Relaxed structures from a DFT study of a stack of nitrided GeO2 on Ge(001)

They can include metastable forms and reference structures, such as a clean host or a free molecule. Learned potentials proposed many of the starting structures, and made any amorphous part.

A periodic cell (Ge125H4N8O56), relaxed in r2SCAN:
193
Lattice="11.3532 0 0 0 11.3532 0 0.4159 -0.037 28.0251" pbc="T T T"
O 5.509 0.052 0.162
O 5.661 5.469 0.182
O 0.134 6.201 0.206
Ge 6.947 6.56 0.794
Ge 4.514 10.051 0.774
Ge 1.19 0.947 0.858
Ge 10.652 10.599 0.947
Ge 9.558 3.575 1.049
Ge 4.465 4.405 0.986
Ge 1.507 7.073 1.017
Ge 7.708 1.931 1.196
Ge 5.886 8.462 2.068
Ge 0.166 2.739 2.214
Ge 8.624 5.532 2.244
Ge 0.17 8.69 2.238
Ge 2.951 11.273 2.243
Ge 8.801 0.071 2.317
Ge 5.807 2.854 2.362
Ge 2.947 5.672 2.383
Ge 10.071 7.105 3.541
Ge 7.319 9.876 3.55
Ge 4.38 1.36 3.655
Ge 1.542 4.175 3.675
Ge 4.439 7.154 3.655
Ge 10.151 1.435 3.815
Ge 7.214 4.268 3.806
Ge 1.609 9.914 3.779
Ge 0.128 5.667 5.019
Ge 8.682 8.482 5.045
Ge 5.865 11.286 5.009
Ge 2.975 2.78 5.101
Ge 5.816 5.733 5.137
Ge 3.037 8.499 5.141
Ge 0.196 -0.008 5.179
Ge 8.677 2.844 5.166
Ge 7.253 1.362 6.491
Ge 4.394 4.245 6.495
Ge 10.095 4.289 6.529
Ge 1.581 7.037 6.483
Ge 7.261 7.128 6.533
Ge 4.46 9.93 6.521
Ge 10.099 9.895 6.51
Ge 1.589 1.407 6.585
Ge 5.83 2.809 7.886
Ge 2.988 5.642 7.942
Ge 8.68 5.701 7.931
Ge 0.177 8.471 7.903
Ge 3.03 11.331 7.942
Ge 8.68 11.325 7.928
Ge 0.154 2.853 7.955
Ge 5.847 8.519 7.969
Ge 4.428 1.406 9.339
Ge 7.244 4.256 9.293
Ge 1.61 9.876 9.333
Ge 10.082 1.417 9.37
Ge 1.581 4.239 9.384
Ge 4.412 7.074 9.375
Ge 10.113 7.095 9.35
Ge 7.277 9.932 9.37
Ge 0.183 11.296 10.726
Ge 5.847 0.004 10.752
Ge 3.011 2.799 10.767
Ge 8.635 2.885 10.751
Ge 5.851 5.639 10.765
Ge 0.172 5.689 10.769
Ge 3.004 8.489 10.824
Ge 8.694 8.503 10.765
Ge 1.612 1.329 12.154
Ge 7.191 1.479 12.159
Ge 4.431 4.209 12.183
Ge 10.06 4.323 12.167
Ge 7.285 7.076 12.177
Ge 4.48 9.929 12.204
Ge 10.126 9.896 12.178
Ge 1.569 7.057 12.252
Ge 8.669 0.06 13.437
Ge 11.467 2.786 13.414
Ge 3.032 5.592 13.604
Ge 5.902 8.485 13.615
Ge 3.077 11.329 13.643
Ge 5.767 2.807 13.702
Ge 8.693 5.758 13.687
Ge 11.472 8.457 13.685
Ge 10.043 1.454 14.864
Ge 1.514 4.093 14.856
Ge 7.349 10.03 14.911
Ge 7.279 4.242 15.001
Ge 4.462 7.044 15
Ge 1.639 9.884 14.991
Ge 4.378 1.371 15.246
Ge 9.989 7.207 15.298
Ge 11.56 0.086 16.154
Ge 0.334 5.687 16.245
Ge 8.723 2.862 16.348
Ge 2.756 8.13 16.347
Ge 6.021 5.789 16.411
Ge 2.518 2.548 16.507
Ge 9.046 9.271 16.515
Ge 5.969 11.275 16.5
O 1.694 6.75 16.566
O 7.227 7.025 16.911
N 1.215 1.331 17.191
H 9.655 3.703 17.212
N 10.453 10.318 17.188
O 4.937 10.178 17.457
Ge 7.236 1.589 17.784
O 11.529 4.763 17.785
N 2.959 3.626 17.998
O 5.397 5.254 17.983
O 5.697 2.463 18.064
O 3.169 8.224 18.058
N 8.063 9.399 18.115
Ge 7.314 7.783 18.508
Ge 4.692 3.778 18.604
Ge 4.535 9.033 18.725
Ge 1.539 0.656 18.843
Ge 1.554 4.457 18.849
Ge 11.101 9.625 18.784
O 1.378 10.256 18.807
O 11.212 7.881 18.86
O 5.728 7.859 19.193
O 3.197 0.972 19.277
N 8.198 1.134 19.333
O 8.379 6.863 19.5
Ge 8.427 10.624 19.497
O 1.888 5.999 19.594
O 8.533 4.033 19.817
O 0.402 0.961 20.129
O 10.031 10.182 20.067
O 0.993 3.587 20.248
Ge 0.487 6.882 20.165
O 4.128 9.722 20.265
O 4.801 3.798 20.355
Ge 3.9 0.035 20.586
Ge 8.448 2.458 20.641
Ge 8.861 5.596 20.567
O 7.201 10.114 20.617
O 5.395 0.883 20.838
O 10.574 5.847 20.822
Ge 11.628 2.333 21.19
Ge 5.385 2.537 21.428
O 1.136 7.878 21.433
O 9.926 2.412 21.607
O 7.097 2.692 21.783
O 2.869 0.115 21.978
O 7.99 5.688 22.092
Ge 7.292 9.995 22.354
O 8.213 8.505 22.552
O 1.214 2.26 22.683
O 4.204 2.584 22.746
Ge 2.789 1.544 22.989
O 5.706 7.341 22.959
H 5.912 10.04 22.96
O 8.336 11.283 22.978
Ge 7.437 7.038 23.054
Ge 1.502 7.445 23.078
O 1.633 5.668 23.261
O 3.053 8.129 23.524
O 11.529 8.268 23.894
Ge 4.477 7.348 24.197
O 2.982 0.882 24.589
O 4.185 5.658 24.579
Ge 8.594 0.031 24.71
Ge 2.517 5.146 24.72
O 7.721 6.853 24.748
O 9.404 1.538 25.096
O 2.609 3.473 25.228
Ge 11.073 9.361 25.177
O 9.396 9.885 25.185
O 0.469 10.955 25.175
H 7.14 4.074 25.285
O 6.96 -0.027 25.411
N 8.102 4.187 25.581
O 10.343 5.865 25.673
O 4.914 8.207 25.667
Ge 2.043 0.021 25.791
O 1.793 6.268 25.839
Ge 8.599 5.885 25.884
O 5.042 1.942 26.163
O 2.62 9.773 26.151
Ge 8.899 2.738 26.3
Ge 3.427 2.566 26.55
Ge 11.61 6.639 26.566
O 11.339 8.38 26.615
Ge 6.357 0.931 26.759
Ge 3.888 8.855 26.95
N 2.247 1.247 27.132
O 10.223 3.38 27.28
N 7.767 1.844 27.407
O 8.339 6.796 27.367
H 10.478 10.313 27.596
O 3.692 3.732 27.835
O 3.119 7.541 27.835

A periodic cell (Ge125H4N8O56), relaxed in HSE06:
193
Lattice="11.3532 0 0 0 11.3532 0 0.4159 -0.037 28.0251" pbc="T T T"
O 5.529 0.035 0.169
O 5.655 5.477 0.22
O 0.132 6.23 0.227
Ge 6.948 6.561 0.806
Ge 4.529 10.048 0.785
Ge 1.193 0.941 0.861
Ge 4.471 4.405 1.012
Ge 1.504 7.086 1.038
Ge 10.656 10.594 0.967
Ge 9.555 3.566 1.069
Ge 7.702 1.93 1.208
Ge 5.891 8.457 2.082
Ge 0.169 2.729 2.223
Ge 2.958 11.27 2.246
Ge 8.798 0.07 2.324
Ge 8.629 5.532 2.251
Ge 0.171 8.693 2.268
Ge 5.811 2.858 2.385
Ge 2.946 5.676 2.394
Ge 10.069 7.105 3.553
Ge 7.32 9.874 3.558
Ge 4.378 1.359 3.663
Ge 1.54 4.175 3.68
Ge 4.441 7.154 3.666
Ge 10.151 1.432 3.821
Ge 7.221 4.272 3.818
Ge 1.618 9.921 3.792
Ge 0.126 5.666 5.025
Ge 5.865 11.286 5.013
Ge 2.974 2.783 5.105
Ge 5.817 5.735 5.145
Ge 8.681 8.482 5.055
Ge 0.198 -0.006 5.186
Ge 8.681 2.845 5.171
Ge 3.042 8.501 5.151
Ge 7.254 1.363 6.491
Ge 4.394 4.246 6.497
Ge 10.097 4.289 6.535
Ge 1.582 7.038 6.484
Ge 7.26 7.129 6.54
Ge 4.463 9.931 6.527
Ge 10.101 9.896 6.513
Ge 1.588 1.411 6.591
Ge 5.83 2.809 7.884
Ge 2.987 5.644 7.943
Ge 8.681 5.702 7.933
Ge 0.178 8.471 7.903
Ge 3.03 11.332 7.943
Ge 8.681 11.328 7.928
Ge 0.153 2.854 7.959
Ge 5.846 8.521 7.974
Ge 4.429 1.408 9.337
Ge 7.243 4.257 9.291
Ge 10.114 7.096 9.349
Ge 1.61 9.877 9.331
Ge 10.079 1.419 9.372
Ge 1.581 4.242 9.383
Ge 4.41 7.075 9.375
Ge 7.278 9.935 9.37
Ge 5.847 0.007 10.748
Ge 0.182 11.297 10.722
Ge 3.01 2.8 10.761
Ge 8.633 2.886 10.751
Ge 5.851 5.64 10.76
Ge 0.172 5.689 10.768
Ge 3.002 8.491 10.823
Ge 8.696 8.505 10.76
Ge 1.611 1.333 12.146
Ge 7.188 1.482 12.158
Ge 4.433 4.208 12.176
Ge 10.056 4.326 12.164
Ge 1.568 7.058 12.248
Ge 7.284 7.079 12.168
Ge 4.479 9.933 12.196
Ge 10.126 9.899 12.172
Ge 8.669 0.061 13.431
Ge 11.465 2.786 13.407
Ge 3.076 -0.016 13.63
Ge 3.034 5.592 13.593
Ge 5.902 8.49 13.602
Ge 5.762 2.807 13.699
Ge 8.687 5.76 13.679
Ge 11.469 8.458 13.675
Ge 1.516 4.094 14.844
Ge 10.045 1.452 14.86
Ge 7.345 10.033 14.903
Ge 7.275 4.243 14.993
Ge 4.468 7.044 14.981
Ge 1.641 9.887 14.97
Ge 4.368 1.375 15.241
Ge 9.981 7.209 15.282
Ge 11.56 0.075 16.146
Ge 0.336 5.699 16.217
Ge 8.722 2.864 16.339
Ge 2.761 8.136 16.318
Ge 6.019 5.792 16.4
Ge 2.504 2.544 16.503
O 1.674 6.782 16.525
Ge 9.04 9.265 16.503
Ge 5.964 11.279 16.488
O 7.224 7.016 16.912
N 1.222 1.31 17.176
H 9.652 3.707 17.206
N 10.458 10.293 17.162
O 4.968 10.177 17.461
O 11.533 4.769 17.743
Ge 7.225 1.597 17.767
O 5.344 5.25 17.942
O 5.695 2.484 18.026
N 2.935 3.604 18.007
O 3.18 8.236 18.021
N 8.077 9.389 18.112
Ge 7.317 7.78 18.5
Ge 4.674 3.774 18.585
Ge 4.537 9.031 18.708
Ge 1.548 0.636 18.823
Ge 1.527 4.452 18.833
Ge 11.092 9.622 18.765
O 1.365 10.247 18.776
O 11.196 7.887 18.887
O 5.732 7.866 19.172
O 3.199 0.94 19.265
N 8.177 1.136 19.314
O 8.353 6.838 19.494
Ge 8.423 10.631 19.478
O 1.857 5.985 19.585
O 8.549 4.03 19.831
O 10.033 10.218 20.031
O 0.445 0.949 20.127
O 0.888 3.596 20.199
Ge 0.479 6.882 20.176
O 4.128 9.717 20.244
O 4.806 3.782 20.33
Ge 3.901 0.022 20.579
Ge 8.445 2.449 20.625
Ge 8.854 5.597 20.572
O 7.227 10.126 20.624
O 5.382 0.884 20.827
O 10.555 5.876 20.837
Ge 11.621 2.319 21.169
Ge 5.382 2.532 21.413
O 1.151 7.854 21.444
O 9.921 2.358 21.579
O 7.091 2.682 21.756
O 2.885 0.108 21.976
O 7.977 5.695 22.086
Ge 7.31 9.995 22.356
O 1.233 2.269 22.639
O 8.211 8.5 22.553
O 4.198 2.576 22.72
Ge 2.79 1.537 22.974
O 5.715 7.341 22.985
H 5.926 10.037 22.955
O 8.339 11.274 23.005
Ge 7.441 7.038 23.059
Ge 1.509 7.444 23.089
O 1.633 5.676 23.3
O 3.06 8.115 23.536
O 11.55 8.284 23.898
Ge 4.482 7.347 24.211
O 2.956 0.906 24.58
O 4.183 5.664 24.587
Ge 8.596 0.029 24.73
Ge 2.523 5.151 24.747
O 7.752 6.844 24.739
O 9.393 1.536 25.124
H 7.17 4.079 25.248
Ge 11.083 9.366 25.179
O 9.414 9.896 25.198
O 0.485 10.949 25.191
O 2.625 3.489 25.268
O 6.973 -0.028 25.438
N 8.109 4.191 25.603
O 10.346 5.878 25.709
O 4.907 8.194 25.686
Ge 2.052 0.037 25.794
Ge 8.605 5.887 25.895
O 1.794 6.252 25.874
O 2.671 9.811 26.146
O 5.026 1.906 26.181
Ge 8.894 2.74 26.319
Ge 3.431 2.565 26.574
Ge 11.618 6.649 26.586
O 11.358 8.386 26.608
Ge 6.359 0.928 26.776
Ge 3.895 8.862 26.961
N 2.244 1.252 27.14
O 10.207 3.378 27.304
N 7.754 1.859 27.423
O 8.313 6.795 27.368
H 10.486 10.277 27.62
O 3.719 3.701 27.87
O 3.09 7.587 27.856
